Relaxed structures from a DFT study of these cases:
- an O vacancy with added H near the interface of amorphous Al2O3 on amorphous SiO2
- an O vacancy near the interface of amorphous Al2O3 on amorphous SiO2

They can include metastable forms and reference structures, such as a clean host or a free molecule. Learned potentials proposed many of the starting structures, and made any amorphous part.

A periodic cell (Al52HO147Si35, charge +3), relaxed in r2SCAN:
235
Lattice="11 0 0 0 11 0 0 0 24.3453" pbc="T T T"
Al 2.412 8.374 0.041
Al 5.344 0.999 0.134
Al 2.492 2.909 0.133
O 2.87 6.346 0.185
Si 7.115 7.412 0.242
O 1.042 1.941 0.373
Si 8.878 5.143 0.403
O 4.21 8.696 0.357
O 4.062 2.159 0.51
Al 5.982 4.814 0.574
O 2.39 10.272 0.593
Al 0.901 0.197 0.753
Al 10.515 2.796 0.827
O 7.636 4.342 1.143
O 9.434 1.533 1.195
O 6.055 6.54 1.177
Al 9.836 7.766 1.224
O 8.08 8.302 1.252
O 9.545 6.035 1.627
Al 3.844 9.996 1.61
O 5.135 0.194 1.745
O 1.864 7.976 1.691
O 2.617 3.702 1.776
Al 2.381 6.293 1.923
O 5.42 4.108 2.076
Al 4.158 2.943 2.174
O 10.889 3.535 2.399
O 0.624 10.841 2.501
Al 8.496 1.253 2.586
O 10.519 8.512 2.601
Al 7.401 9.085 2.83
O 7.485 10.829 2.798
O 1.152 5.521 2.929
Al 5.417 6.771 2.912
Al 1.269 9.166 2.873
Al 7.098 4.101 2.985
Al 10.313 5.154 2.968
O 5.792 8.457 2.974
O 7.087 2.272 3.121
Al 1.5 3.67 3.205
O 3.671 6.415 3.192
O 3.07 9.85 3.181
Al 5.919 0.859 3.27
O 4.408 1.994 3.635
O 8.739 4.424 3.681
Al 0.319 0.837 3.917
O 1.632 1.989 3.912
O 6.356 5.602 3.937
O 9.602 1.34 3.978
O 8.39 8.389 4.096
O 10.151 6.261 4.33
Al 10.196 8.007 4.332
O 2.731 4.068 4.455
O 0.978 8.532 4.522
Al 3.867 10.267 4.682
O 5.55 10.828 4.701
Al 3.029 5.751 4.798
Al 3.158 2.329 4.987
Al 9.415 2.333 5.429
O 10.859 3.323 5.404
Al 9.118 5.174 5.358
O 0.252 10.873 5.464
O 3.003 0.528 5.594
O 3.562 8.803 5.644
O 4.404 5.702 5.84
Al 6.216 5.939 5.767
Al 7.872 8.21 5.797
O 8.003 6.385 6.016
Al 1.874 8.322 5.985
O 8.384 3.621 6.059
O 1.994 6.58 6.146
O 7.987 10.027 6.145
Al 6.505 0.014 6.237
O 6.101 7.728 6.16
O 9.844 8.342 6.205
Al 9.718 10.383 6.455
Al 1.613 0.145 6.581
O 6.587 1.651 6.637
O 3.534 2.953 6.684
O 10.298 5.471 6.72
O 9.525 1.2 6.759
Al 4.738 8.529 6.913
Al 0.004 3.922 7.026
O 6.108 4.592 7.028
Al 7.114 3.167 7.17
Al 4.345 4.539 7.282
O 5.649 9.977 7.315
O 1.673 9.516 7.363
Al 9.82 6.915 7.615
O 1.278 1.449 7.7
O 1.568 4.229 7.686
Al 1.846 5.947 7.875
O 10.111 10.47 8.245
Al 10.534 1.322 8.321
Al 2.537 2.796 8.263
O 10.14 3.107 8.373
O 3.552 5.859 8.363
O 0.452 6.971 8.46
O 3.984 8.755 8.539
O 8.756 8.115 8.558
O 8.723 5.694 8.734
O 7.367 3.301 8.97
O 4.255 3.58 8.97
Al 2.421 9.398 9.023
Al 5.674 9.575 9.053
Al 8.88 9.717 9.186
Al 8.987 4.05 9.34
Al 7.708 6.965 9.398
O 7.307 10.31 9.503
O 6.186 7.876 9.614
O 5.04 0.112 9.738
Al 5.826 3.644 9.841
O 1.905 2.727 9.942
O 2.419 10.866 9.991
O 10.847 1.007 10.172
Al 3.705 5.336 10.163
O 1.721 5.467 10.16
Al 0.652 6.907 10.244
O 1.879 8.226 10.307
O 5.595 5.277 10.411
Al 6.603 0.666 10.562
H 9.522 10.019 10.846
Al 1.621 1.249 10.852
O 8.274 1.228 10.861
O 9.783 4.157 10.89
O 5.919 2.414 11.124
O 7.761 6.721 11.131
O 3.98 6.867 11.145
O 10.26 7.418 11.121
Al 4.015 10.829 11.148
Si 9.652 0.536 11.187
Al 5.838 6.955 11.237
Al 1.483 3.961 11.262
Si 2.909 7.988 11.63
O 3.288 4.158 11.679
O 3.676 9.321 11.899
O 5.778 10.94 11.987
O 3.082 0.998 12.09
Si 9.031 7.105 12.122
O 0.91 2.36 12.199
O 7.587 4.012 12.245
Si 9.171 4.314 12.39
Si 6.425 2.997 12.624
O 0.866 4.985 12.57
O 10.145 0.615 12.704
O 1.932 7.392 12.75
O 6.014 7.787 12.78
O 9.291 5.794 13.015
O 8.562 8.329 13.063
Si 10.766 2.012 13.339
O 5.284 3.895 13.329
Si 3.677 4.048 13.282
O 9.719 3.208 13.404
Si 6.078 0.282 13.546
O 6.865 1.718 13.516
Si 1.604 6.005 13.564
Si 3.226 1.135 13.734
Si 7.079 8.448 13.79
O 3.075 2.721 14.011
O 3.036 5.339 14.026
O 6.886 10.044 14.141
O 4.645 0.554 14.231
O 2.11 0.225 14.447
O 0.629 6.414 14.756
O 0.116 1.723 14.869
O 7.085 7.734 15.238
Si 1.048 0.628 15.608
O 0.232 10.366 16.142
Si 10.956 6.528 16.203
O 9.78 5.435 16.44
O 10.308 7.997 16.441
O 1.823 1.312 16.821
Si 6.872 7.855 16.832
O 5.392 7.318 17.213
O 1.128 6.298 17.278
Si 10.673 9.341 17.258
O 7.093 9.427 17.29
O 8.139 1.194 17.603
O 7.782 6.736 17.568
O 1.708 3.755 17.653
Si 8.821 5.517 17.751
O 3.19 8.318 17.911
O 8.165 4.021 17.951
Si 1.87 2.234 18.123
O 9.437 9.986 18.055
Si 7.954 10.595 18.075
Si 1.866 5.248 18.235
O 3.425 5.693 18.249
Si 4.22 7.113 18.28
O 0.704 8.985 18.436
Si 7.993 2.529 18.581
O 3.295 2.013 18.865
O 9.729 6.046 18.996
Si 2.197 8.998 18.986
O 0.737 1.743 19.208
O 6.513 2.286 19.236
O 2.621 10.515 19.234
O 7.277 10.765 19.553
O 1.128 5.245 19.692
O 9.042 2.449 19.845
O 4.719 7.273 19.831
Si 3.323 0.784 19.92
Si 6.32 0.941 20.147
O 4.822 0.392 20.242
Si 10.69 5.74 20.264
O 2.333 8.121 20.345
Si 0.794 1.397 20.803
Si 3.67 7.52 21.049
O 9.761 4.704 21.085
O 2.37 1.201 21.192
Si 9.574 3.135 21.223
O 10.934 0.117 21.281
O 10.993 6.846 21.371
O 0.055 2.587 21.612
O 6.622 1.358 21.656
O 3.357 6.196 21.907
O 4.292 8.627 22.051
O 9.913 8.983 22.12
O 8.542 2.85 22.434
Si 10.088 10.527 22.543
Si 0.011 7.875 22.595
O 8.659 0.237 22.748
Si 7.697 1.524 22.833
O 1.511 8.374 22.927
O 2.462 4.073 23.247
Si 3.416 5.36 23.284
Si 5.061 9.149 23.338
O 5.139 10.723 23.365
O 6.476 8.366 23.496
O 4.941 4.898 23.595
O 7.99 6.224 23.875
O 10.47 7.379 24.035
O 10.82 10.522 23.969
O 6.871 1.748 24.197
O 9.988 4.158 24.21

A periodic cell (Al52HO147Si35, charge +3), relaxed in r2SCAN:
235
Lattice="11 0 0 0 11 0 0 0 24.3453" pbc="T T T"
Al 2.46 8.305 0.022
Al 5.404 0.991 0.141
Al 2.595 2.918 0.136
O 2.951 6.312 0.179
Si 7.189 7.401 0.244
O 1.162 1.945 0.389
Si 9.007 5.155 0.403
O 4.265 8.643 0.371
O 4.146 2.166 0.562
Al 6.125 4.8 0.573
O 2.439 10.222 0.571
Al 0.971 0.188 0.686
Al 10.628 2.824 0.784
O 9.516 1.575 1.061
O 7.776 4.335 1.183
O 6.145 6.526 1.193
Al 9.925 7.748 1.192
O 8.158 8.276 1.267
Al 3.892 9.988 1.56
O 9.631 6.022 1.675
O 1.895 7.912 1.683
O 5.185 0.171 1.759
O 2.732 3.8 1.766
Al 2.472 6.239 1.917
O 5.552 4.115 2.096
Al 4.254 2.988 2.194
Al 8.568 1.249 2.414
O 0.033 3.584 2.359
O 0.718 10.841 2.448
O 10.546 8.553 2.569
O 7.55 10.843 2.721
Al 7.467 9.104 2.789
Al 1.33 9.162 2.812
Al 5.519 6.741 2.908
Al 7.219 4.081 2.985
Al 10.43 5.156 3.01
O 5.899 8.423 3.028
O 7.194 2.253 3.134
O 1.296 5.561 3.111
Al 6.004 0.857 3.237
Al 1.611 3.686 3.198
O 3.776 6.407 3.167
O 3.141 9.828 3.153
O 4.514 2.005 3.645
Al 0.412 0.891 3.804
O 9.714 1.381 3.778
O 8.893 4.21 3.779
O 1.747 1.999 3.881
O 6.501 5.602 3.97
O 8.438 8.623 4.181
O 10.059 6.333 4.275
Al 10.233 8.059 4.279
O 2.869 4.052 4.445
O 1.017 8.548 4.478
Al 3.936 10.262 4.639
Al 3.021 5.768 4.727
O 5.644 10.832 4.707
Al 3.239 2.342 4.981
Al 9.37 2.61 5.023
Al 9.108 5.269 5.349
O 10.924 3.371 5.367
O 0.365 10.929 5.373
O 3.116 0.54 5.596
O 3.574 8.826 5.635
O 4.4 5.75 5.814
Al 6.212 5.961 5.771
Al 7.874 8.239 5.817
Al 1.882 8.333 5.948
O 8.39 3.717 6.088
O 8.034 6.463 6.091
O 1.992 6.596 6.146
O 9.906 8.501 6.149
O 6.114 7.769 6.152
Al 9.804 10.457 6.169
Al 6.429 0.098 6.292
O 9.425 1.265 6.321
Al 1.692 0.18 6.527
O 7.988 10.054 6.514
O 3.485 2.971 6.728
O 10.318 5.561 6.69
O 6.542 1.691 6.79
Al 4.732 8.525 6.902
Al 10.985 4.013 6.953
O 6.072 4.628 7.059
Al 7.129 3.231 7.172
Al 4.295 4.569 7.239
O 1.677 9.562 7.328
O 5.603 10.001 7.333
O 1.205 1.485 7.624
Al 9.798 6.957 7.598
Al 10.381 1.481 7.779
O 1.494 4.257 7.763
Al 1.809 5.991 7.877
O 10.012 10.744 8.161
Al 2.46 2.816 8.289
O 10.065 3.129 8.297
O 3.527 5.876 8.341
Al 8.46 9.917 8.33
O 0.427 7.082 8.422
O 8.692 8.196 8.412
O 3.982 8.736 8.536
O 8.795 5.784 8.812
O 7.366 3.369 8.983
O 4.154 3.595 9.043
Al 2.433 9.419 8.968
Al 5.609 9.599 9.079
Al 8.974 4.103 9.361
Al 7.772 7.091 9.442
O 7.284 10.393 9.447
O 6.204 7.94 9.646
O 5.03 0.121 9.796
Al 5.797 3.653 9.83
H 10.605 10.622 9.806
O 2.448 10.904 9.899
O 1.621 2.63 10.033
Al 3.731 5.369 10.109
O 1.63 5.566 10.091
Al 0.593 7.036 10.206
O 1.856 8.299 10.262
O 5.576 5.286 10.416
Al 6.66 0.669 10.605
O 10.867 0 10.679
Al 1.523 1.066 10.899
O 8.439 1.148 10.88
O 9.739 4.07 10.945
O 6.001 2.415 11.109
Al 1.426 4.106 11.091
O 3.959 6.906 11.099
O 10.187 7.49 11.081
O 7.73 6.726 11.153
Al 5.829 6.975 11.246
Al 3.994 10.833 11.188
O 3.211 4.184 11.569
Si 2.849 7.984 11.599
Si 9.762 0.802 11.661
O 3.566 9.335 11.944
O 5.745 10.972 12.016
O 2.913 0.96 12.095
Si 8.996 7.16 12.127
O 0.152 1.775 12.161
O 7.568 4.041 12.355
Si 9.164 4.329 12.465
Si 6.395 3.009 12.645
O 0.822 4.754 12.59
O 1.78 7.258 12.564
O 5.967 7.797 12.791
O 9.328 5.839 12.986
O 8.504 8.377 13.057
O 9.465 0.555 13.237
Si 3.575 4.055 13.188
O 5.172 3.858 13.255
Si 1.501 5.919 13.504
Si 5.998 0.298 13.595
O 6.79 1.735 13.561
O 9.641 3.287 13.604
Si 3.087 1.149 13.745
Si 10.345 1.874 13.732
Si 7.025 8.453 13.822
O 2.887 2.748 13.88
O 2.986 5.359 13.932
O 4.528 0.609 14.201
O 6.758 10.039 14.193
O 1.959 0.269 14.454
O 0.557 6.375 14.688
O 10.993 1.693 15.148
O 7.105 7.713 15.24
Si 1.031 0.581 15.765
Si 10.957 6.462 16.194
O 0.281 10.286 16.267
O 9.789 5.363 16.425
O 10.335 7.933 16.467
O 1.918 1.276 16.872
Si 6.899 7.804 16.853
O 1.194 6.206 17.177
O 5.405 7.289 17.177
O 7.135 9.371 17.315
Si 10.691 9.234 17.362
O 7.793 6.652 17.544
O 8.191 1.116 17.649
O 1.812 3.71 17.659
Si 8.841 5.447 17.759
O 3.236 8.335 17.931
O 8.21 3.942 17.973
O 9.464 9.894 18.145
Si 7.986 10.525 18.139
Si 1.948 2.208 18.191
Si 1.917 5.22 18.22
O 3.461 5.698 18.253
Si 4.257 7.118 18.272
O 0.731 8.85 18.512
Si 8.028 2.455 18.635
O 3.364 1.963 18.925
O 9.774 6.015 18.962
Si 2.235 8.955 19.034
O 0.791 1.739 19.244
O 6.541 2.214 19.267
O 2.599 10.489 19.289
O 7.296 10.7 19.605
O 1.154 5.226 19.655
O 4.803 7.262 19.811
O 9.074 2.374 19.895
Si 3.354 0.728 19.983
Si 6.348 0.889 20.205
Si 10.712 5.702 20.249
O 4.85 0.318 20.295
O 2.414 8.069 20.375
Si 0.823 1.356 20.842
Si 3.767 7.487 21.042
O 9.798 4.658 21.067
O 2.404 1.177 21.244
O 10.996 0.04 21.258
Si 9.61 3.098 21.257
O 0.027 6.817 21.342
O 6.644 1.304 21.716
O 0.082 2.533 21.661
O 3.496 6.156 21.903
O 4.377 8.592 22.057
O 9.929 8.926 22.161
O 8.576 2.846 22.479
Si 10.137 10.474 22.525
Si 0.042 7.821 22.587
O 8.722 0.215 22.738
Si 7.761 1.498 22.851
O 1.545 8.303 22.933
O 2.574 4.047 23.227
Si 3.526 5.332 23.28
Si 5.111 9.124 23.352
O 5.128 10.697 23.416
O 6.546 8.376 23.525
O 5.043 4.866 23.63
O 8.039 6.188 23.894
O 10.883 10.494 23.948
O 10.512 7.261 24.025
O 6.947 1.7 24.245
O 10.124 4.203 24.189

A periodic cell (Al52HO147Si35, charge +4, net moment 1 μB), relaxed in r2SCAN:
235
Lattice="11 0 0 0 11 0 0 0 24.3453" pbc="T T T"
Al 2.426 8.365 0.041
Al 5.337 1.013 0.137
Al 2.488 2.921 0.138
O 2.882 6.344 0.182
Si 7.103 7.418 0.237
O 1.039 1.95 0.371
Si 8.872 5.152 0.392
O 4.217 8.698 0.363
O 4.051 2.166 0.523
Al 5.985 4.814 0.571
O 2.387 10.264 0.594
Al 0.907 0.203 0.75
Al 10.512 2.808 0.809
O 9.426 1.558 1.206
O 7.641 4.353 1.151
O 6.051 6.543 1.178
Al 9.824 7.794 1.202
O 8.068 8.31 1.247
O 9.56 6.056 1.597
Al 3.851 10.006 1.605
O 1.859 7.963 1.685
O 5.136 0.209 1.752
O 2.612 3.723 1.783
Al 2.391 6.284 1.916
O 5.421 4.114 2.077
Al 4.152 2.953 2.182
O 10.885 3.545 2.391
O 0.624 10.856 2.498
Al 8.495 1.262 2.599
O 10.514 8.528 2.58
Al 7.398 9.096 2.827
Al 1.272 9.178 2.848
O 7.485 10.84 2.802
Al 10.314 5.173 2.94
O 1.138 5.522 2.918
Al 5.426 6.777 2.912
Al 7.088 4.111 2.985
O 5.793 8.462 2.98
O 7.095 2.288 3.138
Al 1.498 3.67 3.22
O 3.678 6.415 3.189
O 3.069 9.861 3.174
Al 5.92 0.874 3.275
O 4.409 2.01 3.647
O 8.745 4.458 3.667
Al 0.325 0.842 3.921
O 1.634 1.999 3.922
O 9.606 1.346 3.984
O 6.355 5.604 3.952
O 8.392 8.39 4.088
O 10.147 6.273 4.312
Al 10.195 8.032 4.313
O 2.734 4.083 4.461
O 0.971 8.552 4.498
Al 3.87 10.289 4.672
O 5.553 10.84 4.703
Al 3.068 5.757 4.79
Al 3.158 2.344 5.001
Al 9.408 2.325 5.443
O 10.835 3.338 5.411
Al 9.144 5.16 5.369
O 0.256 10.879 5.47
O 3.008 0.541 5.604
O 3.574 8.819 5.628
Al 6.227 5.94 5.784
Al 7.881 8.216 5.793
O 4.4 5.731 5.889
Al 1.883 8.354 5.947
O 8.367 3.626 6.048
O 8.031 6.385 6.034
O 1.988 6.605 6.08
O 7.993 10.031 6.14
Al 6.511 0.023 6.239
O 6.118 7.729 6.155
O 9.85 8.347 6.199
Al 9.723 10.383 6.458
Al 1.615 0.153 6.585
O 6.58 1.654 6.653
O 3.518 2.976 6.709
O 10.332 5.48 6.716
O 9.522 1.196 6.771
Al 4.753 8.541 6.894
Al 10.981 3.909 7.039
O 6.101 4.603 7.058
Al 7.107 3.169 7.172
Al 4.334 4.548 7.309
O 5.665 9.976 7.318
O 1.679 9.513 7.354
Al 9.793 6.904 7.599
O 1.269 1.454 7.707
O 1.528 4.239 7.736
Al 1.8 5.965 7.743
Al 10.524 1.313 8.327
Al 2.517 2.798 8.258
O 10.114 10.464 8.256
O 10.128 3.096 8.39
O 3.438 5.853 8.418
O 0.454 6.952 8.457
O 3.994 8.742 8.524
O 8.756 8.107 8.559
O 8.727 5.688 8.741
O 7.368 3.297 8.975
O 4.25 3.62 9.011
Al 2.434 9.383 9.008
Al 5.678 9.569 9.053
Al 8.882 9.707 9.191
Al 8.982 4.044 9.354
Al 7.704 6.958 9.4
O 7.311 10.291 9.523
O 6.18 7.864 9.621
O 5.051 0.125 9.724
O 1.914 2.7 9.949
Al 5.844 3.639 9.853
O 2.427 10.85 9.975
O 10.855 0.999 10.188
Al 3.741 5.295 10.179
Al 0.61 6.948 10.228
O 1.625 5.458 10.349
O 1.883 8.21 10.31
O 5.613 5.272 10.43
Al 6.61 0.664 10.559
Al 1.618 1.208 10.845
O 8.277 1.245 10.838
O 9.769 4.147 10.911
H 9.515 10.029 10.865
O 5.928 2.418 11.141
O 7.764 6.718 11.135
O 10.247 7.473 11.124
Al 4.03 10.841 11.131
Si 9.642 0.544 11.191
O 3.969 6.827 11.16
Al 5.842 6.953 11.249
Al 1.494 3.866 11.28
Si 2.935 7.99 11.615
O 3.283 4.125 11.697
O 3.733 9.308 11.837
O 5.779 10.951 11.985
O 3.06 0.975 12.088
Si 9.022 7.13 12.123
O 0.908 2.37 12.221
O 7.585 4.01 12.302
Si 9.159 4.331 12.406
O 0.908 5.113 12.481
Si 6.428 2.98 12.648
O 10.11 0.653 12.714
O 1.994 7.467 12.812
O 6.001 7.767 12.794
O 9.319 5.817 13.004
O 8.545 8.344 13.065
Si 3.685 4.019 13.298
Si 10.755 2.021 13.367
O 9.787 3.283 13.438
O 5.284 3.874 13.355
O 6.87 1.7 13.533
Si 6.07 0.271 13.552
Si 1.675 6.087 13.595
Si 3.208 1.114 13.736
Si 7.063 8.436 13.801
O 3.054 2.704 14.013
O 3.042 5.322 14.029
O 4.631 0.549 14.225
O 6.859 10.028 14.153
O 2.087 0.207 14.437
O 0.614 6.357 14.735
O 0.107 1.711 14.887
O 7.092 7.713 15.24
Si 1.042 0.608 15.618
O 0.234 10.343 16.148
Si 10.948 6.5 16.203
O 9.776 5.407 16.427
O 10.317 7.973 16.42
O 1.834 1.296 16.815
Si 6.878 7.84 16.835
O 1.144 6.273 17.247
O 5.398 7.304 17.21
Si 10.673 9.312 17.259
O 7.097 9.409 17.29
O 8.152 1.165 17.599
O 1.733 3.744 17.638
O 7.786 6.714 17.563
Si 8.81 5.483 17.737
O 8.151 3.992 17.925
O 3.2 8.311 17.908
Si 1.888 2.226 18.112
O 9.443 9.954 18.062
Si 7.963 10.57 18.079
Si 1.885 5.237 18.222
O 3.438 5.689 18.244
Si 4.232 7.109 18.282
O 0.705 8.937 18.43
Si 7.985 2.502 18.568
O 3.306 1.996 18.861
O 9.725 5.998 18.984
Si 2.198 8.983 18.979
O 0.742 1.754 19.197
O 6.507 2.255 19.219
O 2.592 10.51 19.221
O 7.29 10.745 19.558
O 1.141 5.244 19.676
O 9.041 2.451 19.832
O 4.728 7.274 19.833
Si 3.329 0.759 19.906
Si 6.319 0.917 20.139
O 4.823 0.35 20.224
Si 10.701 5.731 20.244
O 2.34 8.118 20.344
Si 0.809 1.401 20.783
Si 3.678 7.519 21.049
O 9.807 4.689 21.1
O 2.373 1.181 21.182
Si 9.563 3.126 21.211
O 10.899 0.154 21.287
O 10.979 6.871 21.325
O 6.607 1.344 21.648
O 0.05 2.57 21.614
O 3.367 6.191 21.901
O 4.284 8.629 22.057
O 9.945 9.019 22.074
O 8.544 2.841 22.428
Si 0.026 7.883 22.558
Si 10.077 10.555 22.566
O 8.641 0.238 22.769
Si 7.674 1.53 22.822
O 1.522 8.333 22.929
O 2.457 4.077 23.245
Si 3.423 5.357 23.277
Si 5.059 9.158 23.337
O 5.124 10.731 23.376
O 6.475 8.376 23.489
O 4.944 4.886 23.593
O 7.973 6.224 23.868
O 10.406 7.431 23.981
O 10.822 10.526 23.973
O 6.859 1.769 24.19
O 9.988 4.172 24.201

A periodic cell (Al52HO147Si35, net moment 1 μB), relaxed in r2SCAN:
235
Lattice="11 0 0 0 11 0 0 0 24.3453" pbc="T T T"
Al 2.397 8.423 0.035
Al 5.367 0.992 0.131
Al 2.508 2.905 0.13
O 2.888 6.343 0.189
Si 7.13 7.415 0.273
O 1.052 1.952 0.361
Si 8.902 5.147 0.409
O 4.202 8.702 0.359
O 4.08 2.146 0.494
Al 6.002 4.813 0.582
O 2.4 10.299 0.592
Al 0.892 0.214 0.753
Al 10.518 2.796 0.847
O 7.654 4.341 1.133
O 9.45 1.517 1.188
O 6.062 6.536 1.187
Al 9.848 7.762 1.233
O 8.089 8.294 1.287
O 9.559 6.033 1.636
Al 3.85 10.007 1.617
O 5.153 0.19 1.74
O 1.862 8.002 1.678
O 2.654 3.695 1.754
Al 2.392 6.324 1.922
O 5.446 4.085 2.066
Al 4.181 2.927 2.17
O 10.925 3.527 2.402
O 0.628 10.856 2.498
Al 8.519 1.239 2.58
O 10.504 8.533 2.607
O 7.504 10.811 2.809
O 1.192 5.53 2.917
Al 5.436 6.769 2.929
Al 7.425 9.064 2.907
Al 1.26 9.184 2.869
Al 7.136 4.09 2.991
Al 10.332 5.142 2.976
O 5.8 8.457 2.972
O 7.098 2.253 3.103
Al 1.533 3.679 3.173
O 3.686 6.435 3.181
O 3.081 9.87 3.184
Al 5.94 0.847 3.27
O 4.43 1.989 3.634
O 8.768 4.373 3.667
Al 0.341 0.87 3.918
O 1.682 1.985 3.863
O 6.364 5.586 3.924
O 9.612 1.326 3.979
O 8.377 8.349 4.176
O 10.185 6.244 4.326
Al 10.195 7.98 4.334
O 2.753 4.073 4.432
O 1.008 8.522 4.485
Al 3.873 10.273 4.696
O 5.557 10.834 4.705
Al 3.024 5.759 4.779
Al 3.161 2.339 4.98
Al 9.126 5.152 5.316
Al 9.432 2.307 5.441
O 10.912 3.219 5.444
O 0.281 10.888 5.453
O 3.011 0.538 5.604
O 3.55 8.804 5.643
O 4.4 5.701 5.821
Al 6.228 5.926 5.751
O 8.384 3.593 6.042
O 8.022 6.34 6.008
Al 7.9 8.203 5.965
Al 1.847 8.328 5.974
O 1.982 6.584 6.128
O 8.015 10.063 6.092
Al 6.53 0.015 6.244
O 6.092 7.696 6.152
O 9.969 8.364 6.156
Al 9.743 10.363 6.449
Al 1.617 0.16 6.587
O 6.569 1.638 6.707
O 3.514 2.957 6.681
O 10.293 5.417 6.707
O 9.532 1.176 6.778
Al 4.734 8.498 6.901
Al 10.992 3.879 7.034
O 6.095 4.573 7.007
Al 7.125 3.166 7.168
Al 4.33 4.543 7.259
O 5.647 9.951 7.279
O 1.678 9.524 7.357
Al 9.773 6.873 7.524
O 1.264 1.435 7.731
O 1.545 4.226 7.7
Al 1.815 5.945 7.841
O 8.39 8.12 7.982
Al 10.495 1.282 8.346
Al 2.522 2.803 8.259
O 3.523 5.865 8.343
O 10.077 10.404 8.252
O 10.12 3.097 8.401
O 0.416 6.985 8.428
O 3.987 8.753 8.534
O 8.831 5.82 8.828
O 7.387 3.387 8.968
O 4.244 3.595 8.966
Al 2.416 9.39 9.01
Al 5.685 9.594 9.024
Al 8.814 9.534 9.112
Al 9.013 4.122 9.351
Al 7.827 7.164 9.444
O 7.313 10.39 9.385
O 5.026 0.117 9.714
O 6.208 7.939 9.682
Al 5.826 3.671 9.819
O 1.894 2.732 9.946
O 2.408 10.861 9.98
Al 3.682 5.339 10.137
O 10.822 0.99 10.186
O 1.699 5.47 10.165
Al 0.628 6.902 10.207
O 1.86 8.222 10.297
O 5.559 5.276 10.424
Al 6.619 0.665 10.512
Al 1.584 1.246 10.831
O 8.256 1.245 10.907
O 9.8 4.164 10.918
H 9.472 10.01 10.913
O 5.908 2.418 11.089
O 3.969 6.875 11.12
Al 4 10.826 11.115
Si 9.616 0.482 11.202
O 7.754 6.662 11.153
Al 5.844 6.945 11.219
O 10.317 7.32 11.222
Al 1.458 3.973 11.266
Si 2.898 7.985 11.616
O 3.27 4.159 11.675
O 3.651 9.328 11.889
O 5.777 10.932 11.946
O 3.073 0.995 12.071
Si 9.021 7.072 12.138
O 0.905 2.354 12.201
O 7.588 3.987 12.24
Si 9.167 4.307 12.409
Si 6.417 2.979 12.589
O 0.871 4.95 12.62
O 10.129 0.627 12.724
O 1.96 7.386 12.766
O 5.993 7.756 12.789
O 9.25 5.773 13.069
O 8.55 8.303 13.076
Si 10.758 2.012 13.335
O 5.28 3.877 13.308
Si 3.672 4.043 13.266
O 9.711 3.206 13.431
Si 6.067 0.262 13.505
O 6.839 1.704 13.5
Si 1.615 5.995 13.564
Si 3.219 1.126 13.708
Si 7.063 8.424 13.78
O 3.082 2.71 14.005
O 3.053 5.33 14.034
O 6.867 10.027 14.118
O 4.633 0.526 14.199
O 2.108 0.224 14.443
O 0.663 6.429 14.772
O 0.124 1.734 14.872
O 7.073 7.732 15.242
Si 1.054 0.639 15.604
Si 10.976 6.537 16.21
O 0.248 10.376 16.154
O 9.803 5.44 16.448
O 10.325 8.005 16.443
O 1.836 1.329 16.811
Si 6.879 7.851 16.838
O 5.403 7.307 17.223
O 1.143 6.309 17.292
Si 10.686 9.346 17.268
O 7.103 9.428 17.288
O 8.159 1.197 17.6
O 7.8 6.736 17.564
O 1.73 3.767 17.656
Si 8.846 5.53 17.764
O 3.218 8.35 17.919
O 8.199 4.025 17.966
Si 1.882 2.242 18.122
O 9.45 9.991 18.06
Si 7.967 10.598 18.072
Si 1.871 5.258 18.255
O 3.427 5.712 18.272
Si 4.229 7.133 18.287
O 0.72 8.985 18.439
Si 8.015 2.527 18.593
O 3.313 2.014 18.847
O 9.76 6.079 18.994
Si 2.211 9.004 18.994
O 0.756 1.75 19.204
O 6.527 2.291 19.229
O 2.614 10.525 19.257
O 7.284 10.768 19.544
O 1.123 5.232 19.703
O 4.736 7.28 19.838
Si 3.335 0.795 19.919
O 9.06 2.426 19.853
Si 6.338 0.952 20.149
O 4.835 0.402 20.221
Si 10.683 5.738 20.284
O 2.349 8.115 20.343
Si 0.807 1.41 20.808
O 9.73 4.702 21.07
Si 3.68 7.52 21.057
O 2.394 1.242 21.186
Si 9.584 3.134 21.231
O 10.985 0.109 21.269
O 0.008 6.827 21.396
O 0.078 2.611 21.598
O 6.637 1.334 21.659
O 3.382 6.189 21.907
O 4.319 8.62 22.053
O 9.933 8.977 22.109
O 8.56 2.844 22.443
Si 10.124 10.515 22.527
Si 0.024 7.879 22.609
O 8.695 0.234 22.72
Si 7.724 1.512 22.824
O 1.536 8.366 22.911
O 2.498 4.066 23.238
Si 3.437 5.364 23.296
Si 5.069 9.145 23.352
O 5.137 10.717 23.364
O 6.484 8.368 23.525
O 4.968 4.907 23.594
O 8.006 6.235 23.889
O 10.858 10.517 23.948
O 10.496 7.382 24.055
O 6.893 1.726 24.188
O 10.012 4.164 24.22
